Relaxed surfaces of SmPdSb2 (P4/nmm)

Miller indices refer to the conventional cell with roughly a = 4.5 Å, c = 9.7 Å. A slab's termination, or an adsorbate's site, needn't be the most stable one. Unless it was free, the lattice is the bulk crystal's, which may come from another functional.

A (001) slab (2 Pd, 4 Sb and 2 Sm atoms), relaxed in RPBE with the first 4 atoms held:
8
Lattice="4.5159 0 0 0 4.5159 0 0 0 22.8221" pbc="T T F"
Sb 3.387 1.129 6.372
Sb 1.129 3.387 6.372
Sm 1.129 1.129 8.969
Sb 3.387 3.387 9.852
Pd 3.387 1.129 11.459
Pd 1.129 3.387 11.459
Sb 1.129 1.129 13.256
Sm 3.387 3.387 13.503

A (001) slab (2 Pd, 4 Sb and 2 Sm atoms), relaxed in RPBE with the first 4 atoms held:
8
Lattice="4.5159 0 0 0 4.5159 0 0 0 22.8221" pbc="T T F"
Sm 3.387 3.387 6.852
Sb 1.129 1.129 7.107
Pd 3.387 1.129 8.916
Pd 1.129 3.387 8.916
Sb 3.387 3.387 10.614
Sm 1.129 1.129 11.239
Sb 3.387 1.129 13.877
Sb 1.129 3.387 13.877

A (001) slab with C added as an adsorbate (1 C, 4 Pd, 8 Sb and 4 Sm atoms), relaxed in RPBE with the first 8 atoms held:
17
Lattice="4.5159 4.5159 0 -4.5159 4.5159 0 0 0 22.8221" pbc="T T F"
Sb -1.129 1.129 6.372
Sb -3.387 3.387 6.372
Sb 1.129 3.387 6.372
Sb -1.129 5.645 6.372
Sm 1.129 1.129 8.969
Sm 1.129 5.645 8.969
Sb -1.129 3.387 9.852
Sb 3.387 3.387 9.852
Pd -1.075 1.129 11.275
Pd -3.387 3.408 11.51
Pd 1.129 3.366 11.51
Pd -1.142 5.645 11.484
Sb -3.295 5.645 13.222
Sb 1.037 5.645 13.17
Sm -1.126 3.279 13.542
Sm 3.389 3.495 13.542
C -1.116 5.645 14.04

A (001) slab with C added as an adsorbate (1 C, 4 Pd, 8 Sb and 4 Sm atoms), relaxed in RPBE with the first 8 atoms held:
17
Lattice="4.5159 4.5159 0 -4.5159 4.5159 0 0 0 22.8221" pbc="T T F"
Sb -1.129 1.129 6.372
Sb -3.387 3.387 6.372
Sb 1.129 3.387 6.372
Sb -1.129 5.645 6.372
Sm 1.129 1.129 8.969
Sm 1.129 5.645 8.969
Sb -1.129 3.387 9.852
Sb 3.387 3.387 9.852
Pd -1.005 5.645 11.404
Pd 3.287 5.645 11.354
Pd 1.14 3.538 11.513
Pd 1.14 7.751 11.513
Sb -3.33 5.645 12.712
Sb 0.925 5.645 13.365
Sm -1.1 3.135 13.772
Sm 3.416 3.639 13.772
C -0.052 1.129 14.447

A (001) slab with CH3 added as an adsorbate (1 C, 3 H, 4 Pd, 8 Sb and 4 Sm atoms), relaxed in RPBE with the first 8 atoms held:
20
Lattice="4.5159 4.5159 0 -4.5159 4.5159 0 0 0 22.8221" pbc="T T F"
Sm -1.129 3.387 6.852
Sm 3.387 3.387 6.852
Sb 1.129 1.129 7.107
Sb 1.129 5.645 7.107
Pd -1.129 1.129 8.916
Pd -3.387 3.387 8.916
Pd 1.129 3.387 8.916
Pd -1.129 5.645 8.916
Sb -1.111 3.387 10.605
Sb 3.367 3.388 10.577
Sm -3.37 5.616 11.256
Sm 1.145 5.677 11.251
Sb 3.392 5.56 13.787
Sb -1.12 5.699 13.79
Sb 0.68 3.37 14.04
Sb 0.788 7.886 14.109
C 0.925 3.358 16.245
H 1.422 2.422 16.524
H 1.539 4.221 16.524
H -0.072 3.423 16.694

A (001) slab with CH3 added as an adsorbate (1 C, 3 H, 4 Pd, 8 Sb and 4 Sm atoms), relaxed in RPBE with the first 8 atoms held:
20
Lattice="4.5159 4.5159 0 -4.5159 4.5159 0 0 0 22.8221" pbc="T T F"
Sb -1.129 1.129 6.372
Sb -3.387 3.387 6.372
Sb 1.129 3.387 6.372
Sb -1.129 5.645 6.372
Sm 1.129 1.129 8.969
Sm 1.129 5.645 8.969
Sb -1.129 3.387 9.852
Sb 3.387 3.387 9.852
Pd -1.134 1.147 11.413
Pd -3.368 3.383 11.413
Pd 1.111 3.384 11.415
Pd -1.132 5.627 11.415
Sb 1.124 1.125 13.081
Sb 1.127 5.643 13.081
Sm -1.131 3.385 13.491
Sm 3.381 3.38 13.764
C -1.161 7.865 16.214
H 2.382 3.663 16.637
H -0.951 6.862 16.634
H -0.402 8.545 16.647

A (001) slab with CH3 added as an adsorbate (1 C, 3 H, 4 Pd, 8 Sb and 4 Sm atoms), relaxed in RPBE with the first 8 atoms held:
20
Lattice="4.5159 4.5159 0 -4.5159 4.5159 0 0 0 22.8221" pbc="T T F"
Sb -1.129 1.129 6.372
Sb -3.387 3.387 6.372
Sb 1.129 3.387 6.372
Sb -1.129 5.645 6.372
Sm 1.129 1.129 8.969
Sm 1.129 5.645 8.969
Sb -1.129 3.387 9.852
Sb 3.387 3.387 9.852
Pd -1.129 5.637 11.349
Pd -1.129 1.131 11.429
Pd -3.384 3.397 11.433
Pd 1.126 3.397 11.433
Sb -3.187 5.66 13.071
Sb 0.929 5.66 13.071
Sm -1.129 3.089 13.658
Sm 3.387 3.724 13.718
C 3.387 5.479 15.683
H -0.234 0.486 16.135
H 2.492 5.002 16.135
H -1.129 1.972 16.151

A (001) slab (4 Pd, 8 Sb and 4 Sm atoms), relaxed in RPBE with the first 8 atoms held:
16
Lattice="4.5159 4.5159 0 -4.5159 4.5159 0 0 0 22.8221" pbc="T T F"
Sm -1.129 3.387 6.852
Sm 3.387 3.387 6.852
Sb 1.129 1.129 7.107
Sb 1.129 5.645 7.107
Pd -1.129 1.129 8.916
Pd -3.387 3.387 8.916
Pd 1.129 3.387 8.916
Pd -1.129 5.645 8.916
Sb -1.124 3.387 10.609
Sb -1.119 7.903 10.608
Sm -3.354 5.647 11.232
Sm 1.161 5.643 11.232
Sb -0.993 1.12 13.802
Sb -0.994 5.636 13.803
Sb 0.866 3.376 14.07
Sb 0.859 7.892 14.079
